Relaxed crystal structures

SbNS2F6 (C2/m), relaxed in r2SCAN+D4:
{"group": "C2/m", "cell": {"a": 9.593, "b": 6.496, "c": 5.268, "beta": 90.63}, "sites": [["Sb", "2a", 0, 0, 0], ["N", "2d", 0, 0.5, 0.5], ["S", "4i", 0.3606, 0, 0.3726], ["F", "4i", 0.11, 0, 0.704], ["F", "8j", 0.1169, 0.2059, 0.1433]]}

SbN2F7 (Cm), relaxed in r2SCAN+D4:
{"group": "Cm", "cell": {"a": 9.18, "b": 5.922, "c": 5.08, "beta": 87.31}, "sites": [["Sb", "2a", 0, 0, 0], ["N", "2a", 0.4727, 0, 0.4739], ["N", "2a", 0.3676, 0, 0.3789], ["F", "2a", 0.591, 0, 0.5814], ["F", "2a", 0.1294, 0, 0.7002], ["F", "2a", 0.87, 0, 0.2998], ["F", "4b", 0.1096, 0.2298, 0.1596], ["F", "4b", 0.8897, 0.2297, 0.8413]]}

SbF3 (Ama2), relaxed in r2SCAN+D4:
{"group": "Ama2", "cell": {"a": 7.206, "b": 7.352, "c": 4.814}, "sites": [["Sb", "4b", 0.25, 0.2073, 0], ["F", "4b", 0.25, -0.0416, 0.3588], ["F", "8c", 0.4297, 0.2934, 0.2773]]}

SbNF8 (P1), relaxed in r2SCAN+D4:
{"group": "P1", "cell": {"a": 4.057, "b": 4.876, "c": 8.081, "alpha": 79.76, "beta": 85.5, "gamma": 65.53}, "sites": [["Sb", "1a", 0, 0, 0], ["N", "1a", 0.3946, 0.8709, 0.5176], ["F", "1a", 0.4996, 0.0002, 0.0002], ["F", "1a", 0.812, 0.3389, 0.1088], ["F", "1a", 0.1848, 0.6612, 0.8909], ["F", "1a", 0.0951, 0.7472, 0.2063], ["F", "1a", 0.9059, 0.2511, 0.793], ["F", "1a", 0.3843, 0.0894, 0.3797], ["F", "1a", 0.6334, 0.6065, 0.4642], ["F", "1a", 0.6069, 0.9157, 0.6274]]}

SbNF8 (Cm), relaxed in r2SCAN+D4:
{"group": "Cm", "cell": {"a": 4.068, "b": 9.189, "c": 8.143, "beta": 97.06}, "sites": [["Sb", "2a", 0, 0, 0], ["N", "2a", 0.4852, 0, 0.4608], ["F", "2a", 0.5005, 0, 0.0016], ["F", "4b", 0.039, 0.1428, 0.162], ["F", "4b", 0.9617, 0.143, 0.8386], ["F", "4b", 0.7003, 0.1166, 0.4703], ["F", "2a", 0.3861, 0, 0.6174]]}

SbF4 (Cm), relaxed in r2SCAN+D4:
{"group": "Cm", "cell": {"a": 4.083, "b": 8.834, "c": 8.689, "beta": 94.17}, "sites": [["Sb", "2a", 0, 0, 0], ["Sb", "2a", 0.3444, 0, 0.4809], ["F", "2a", 0.5029, 0, 0.0132], ["F", "4b", 0.0269, 0.1444, 0.1574], ["F", "4b", 0.978, 0.1532, 0.8561], ["F", "4b", 1.0037, 0.1487, 0.5021], ["F", "2a", 0.4553, 0, 0.6966]]}

SbS2F7 (P1), relaxed in r2SCAN+D4:
{"group": "P1", "cell": {"a": 4.058, "b": 4.857, "c": 9.675, "alpha": 81.31, "beta": 91.08, "gamma": 65.32}, "sites": [["Sb", "1a", 0, 0, 0], ["S", "1a", 0.4272, 0.8501, 0.4435], ["S", "1a", 0.5937, 0.9399, 0.6038], ["F", "1a", 0.4997, -0.0006, -0.002], ["F", "1a", 0.8333, 0.3378, 0.0905], ["F", "1a", 0.1616, 0.6635, 0.908], ["F", "1a", 0.1403, 0.7384, 0.1718], ["F", "1a", 0.8615, 0.2578, 0.8268], ["F", "1a", 0.4739, 0.0745, 0.3086], ["F", "1a", 0.7588, 0.5501, 0.4021]]}

SbS3F5 (P1), relaxed in r2SCAN+D4:
{"group": "P1", "cell": {"a": 4.162, "b": 5.119, "c": 9.264, "alpha": 75.79, "beta": 94.74, "gamma": 64.38}, "sites": [["Sb", "1a", 0, 0, 0], ["S", "1a", 0.7303, -0.0538, 0.4469], ["S", "1a", 0.8924, 0.2697, 0.4497], ["S", "1a", 0.3893, 1.0094, 0.5958], ["F", "1a", 0.5015, -0.0015, 0.001], ["F", "1a", 0.8586, 0.3032, 0.0933], ["F", "1a", 0.1351, 0.6972, 0.9062], ["F", "1a", 0.1914, 0.7057, 0.1905], ["F", "1a", 0.8166, 0.2945, 0.8101]]}

SbS3F5 (C2), relaxed in r2SCAN+D4:
{"group": "C2", "cell": {"a": 9.502, "b": 9.263, "c": 4.169, "beta": 107.82}, "sites": [["Sb", "2a", 0, 0, 0], ["S", "2b", 0, 0.3905, 0.5], ["S", "4c", 0.082, 0.5311, 0.2256], ["F", "2b", 0, 0, 0.5], ["F", "4c", 0.1451, 0.142, 0.1123], ["F", "4c", 0.1453, 0.8589, 0.094]]}

SbS3F5 (C2), relaxed in r2SCAN+D4:
{"group": "C2", "cell": {"a": 4.171, "b": 11.412, "c": 7.465, "beta": 100.67}, "sites": [["Sb", "2a", 0, 0, 0], ["S", "2b", 0, 0.6848, 0.5], ["S", "4c", 0.1325, 0.2986, 0.3985], ["F", "2a", 0, 0.1622, 0], ["F", "2a", 0, 0.5, 0], ["F", "2a", 0, 0.8374, 0], ["F", "4c", 0.0856, 0.9994, 0.2532]]}

SbS3F5 (C2), relaxed in r2SCAN:
{"group": "C2", "cell": {"a": 9.82, "b": 9.564, "c": 4.174, "beta": 107.92}, "sites": [["Sb", "2a", 0, 0, 0], ["S", "2b", 0, 0.395, 0.5], ["S", "4c", 0.0796, 0.5311, 0.2256], ["F", "2b", 0, 0.0004, 0.5], ["F", "4c", 0.1404, 0.1376, 0.109], ["F", "4c", 0.1407, 0.8633, 0.0976]]}
